Relaxed crystal structures

ZrAl4C4 (P-3m1), relaxed in r2SCAN+rVV10:
{"group": "P-3m1", "cell": {"a": 3.343, "c": 10.945}, "sites": [["Zr", "1a", 0, 0, 0], ["C", "2d", "1/3", "2/3", 0.1256], ["Al", "2d", "2/3", "1/3", 0.2106], ["C", "2d", "2/3", "1/3", 0.3864], ["Al", "2d", "1/3", "2/3", 0.4164]]}

K2IrC2 (P-3m1), relaxed in r2SCAN+rVV10:
{"group": "P-3m1", "cell": {"a": 5.201, "c": 5.1}, "sites": [["Ir", "1a", 0, 0, 0], ["C", "2c", 0, 0, 0.3726], ["K", "2d", "1/3", "2/3", 0.2719]]}

K4RhPdC4 (P-3m1), relaxed in r2SCAN+rVV10:
{"group": "P-3m1", "cell": {"a": 5.121, "c": 10.417}, "sites": [["Pd", "1a", 0, 0, 0], ["Rh", "1b", 0, 0, 0.5], ["C", "2c", 0, 0, 0.1889], ["C", "2c", 0, 0, 0.311], ["K", "2d", "1/3", "2/3", 0.1505], ["K", "2d", "1/3", "2/3", 0.6335]]}

K2AuC6 (P-3m1), relaxed in r2SCAN+rVV10:
{"group": "P-3m1", "cell": {"a": 4.294, "c": 9.568}, "sites": [["C", "6g", 0.3333, 0, 0], ["K", "2d", "1/3", "2/3", 0.2856], ["Au", "1b", 0, 0, 0.5]]}

KAuC3 (P-3m1), relaxed in r2SCAN+rVV10:
{"group": "P-3m1", "cell": {"a": 4.348, "c": 10.138}, "sites": [["C", "6g", 0.3333, 0, 0], ["K", "2c", 0, 0, 0.2753], ["Au", "2d", "1/3", "2/3", 0.483]]}

Ca2C6Te (P-3m1), relaxed in PBE:
{"group": "P-3m1", "cell": {"a": 4.367, "c": 8.112}, "sites": [["C", "6g", 0.3331, 0, 0], ["Ca", "2d", "1/3", "2/3", 0.2731], ["Te", "1b", 0, 0, 0.5]]}

Na2AuC6 (P-3m1), relaxed in PBE:
{"group": "P-3m1", "cell": {"a": 4.294, "c": 8.758}, "sites": [["C", "6g", 0.3334, 0, 0], ["Na", "2d", "1/3", "2/3", 0.3149], ["Au", "1b", 0, 0, 0.5]]}

K3Au2C6 (P-3m1), relaxed in r2SCAN+rVV10:
{"group": "P-3m1", "cell": {"a": 4.301, "c": 13.673}, "sites": [["C", "6g", 0.3333, 0, 0], ["K", "2d", "1/3", "2/3", 0.1991], ["Au", "2d", "2/3", "1/3", 0.3448], ["K", "1b", 0, 0, 0.5]]}

ZnC8 (P-3m1), relaxed in r2SCAN+rVV10:
{"group": "P-3m1", "cell": {"a": 2.459, "c": 16.831}, "sites": [["Zn", "1a", 0, 0, 0], ["C", "2c", 0, 0, 0.2024], ["C", "2d", "1/3", "2/3", 0.2024], ["C", "2c", 0, 0, 0.4009], ["C", "2d", "2/3", "1/3", 0.4009]]}

LiC8 (P-3m1), relaxed in r2SCAN+rVV10:
{"group": "P-3m1", "cell": {"a": 2.484, "c": 13.412}, "sites": [["Li", "1a", 0, 0, 0], ["C", "2d", "1/3", "2/3", 0.1306], ["C", "2d", "2/3", "1/3", 0.1308], ["C", "2c", 0, 0, 0.3758], ["C", "2d", "1/3", "2/3", 0.3758]]}

Cs2AuC6 (P-3m1), relaxed in PBE:
{"group": "P-3m1", "cell": {"a": 4.331, "c": 11.124}, "sites": [["C", "6g", 0.3334, 0, 0], ["Cs", "2d", "1/3", "2/3", 0.2795], ["Au", "1b", 0, 0, 0.5]]}

ZnC5 (P-3m1), relaxed in r2SCAN+rVV10:
{"group": "P-3m1", "cell": {"a": 2.461, "c": 23.002}, "sites": [["Zn", "2d", "1/3", "2/3", 0.0574], ["C", "2d", "1/3", "2/3", 0.2093], ["C", "2d", "2/3", "1/3", 0.2093], ["C", "2c", 0, 0, 0.3545], ["C", "2d", "1/3", "2/3", 0.3545], ["C", "2d", "1/3", "2/3", 0.5]]}

Ba2IrC2 (P-3m1), relaxed in PBE:
{"group": "P-3m1", "cell": {"a": 5.097, "c": 5.309}, "sites": [["Ir", "1a", 0, 0, 0], ["C", "2c", 0, 0, 0.3767], ["Ba", "2d", "1/3", "2/3", 0.2679]]}

Ba2OsC2 (P-3m1), relaxed in PBE:
{"group": "P-3m1", "cell": {"a": 5.13, "c": 5.267}, "sites": [["Os", "1a", 0, 0, 0], ["C", "2c", 0, 0, 0.3727], ["Ba", "2d", "1/3", "2/3", 0.2704]]}

K2C6Te (P-3m1), relaxed in r2SCAN+rVV10:
{"group": "P-3m1", "cell": {"a": 4.303, "c": 10.009}, "sites": [["C", "6g", 0.3333, 0, 0], ["K", "2d", "1/3", "2/3", 0.2844], ["Te", "1b", 0, 0, 0.5]]}
